Relaxed crystal structures

CaMgSn (Pnma), relaxed in r2SCAN+rVV10:
{"group": "Pnma", "cell": {"a": 7.837, "b": 4.681, "c": 8.714}, "sites": [["Ca", "4c", 0.0186, 0.25, 0.684], ["Mg", "4c", 0.1436, 0.25, 0.0636], ["Sn", "4c", 0.2662, 0.25, 0.385]]}

Ca2Sn3Te5 (R-3m), relaxed in r2SCAN+rVV10:
{"group": "R-3m", "cell": {"a": 4.488, "c": 55.19}, "sites": [["Sn", "3a", 0, 0, 0], ["Sn", "6c", 0, 0, 0.3995], ["Ca", "6c", 0, 0, 0.1998], ["Te", "6c", 0, 0, 0.1001], ["Te", "6c", 0, 0, 0.3002], ["Te", "3b", 0, 0, 0.5]]}

Ca2Sn3Te5 (I4/mmm), relaxed in r2SCAN+rVV10:
{"group": "I4/mmm", "cell": {"a": 4.481, "c": 31.877}, "sites": [["Sn", "2a", 0, 0, 0], ["Sn", "4e", 0, 0, 0.4009], ["Ca", "4e", 0, 0, 0.2002], ["Te", "2b", 0, 0, 0.5], ["Te", "4e", 0, 0, 0.1], ["Te", "4e", 0, 0, 0.3004]]}

CaSnTe2 (P4/mmm), relaxed in r2SCAN+rVV10:
{"group": "P4/mmm", "cell": {"a": 4.483, "c": 19.116}, "sites": [["Sn", "1a", 0, 0, 0], ["Sn", "2h", 0.5, 0.5, 0.1653], ["Ca", "2g", 0, 0, 0.334], ["Ca", "1d", 0.5, 0.5, 0.5], ["Te", "1c", 0.5, 0.5, 0], ["Te", "2g", 0, 0, 0.1668], ["Te", "2h", 0.5, 0.5, 0.3329], ["Te", "1b", 0, 0, 0.5]]}

CaSn2P2 (R-3m), relaxed in r2SCAN+rVV10:
{"group": "R-3m", "cell": {"a": 4.042, "c": 25.675}, "sites": [["Ca", "3a", 0, 0, 0], ["Sn", "6c", 0, 0, 0.212], ["P", "6c", 0, 0, 0.4027]]}
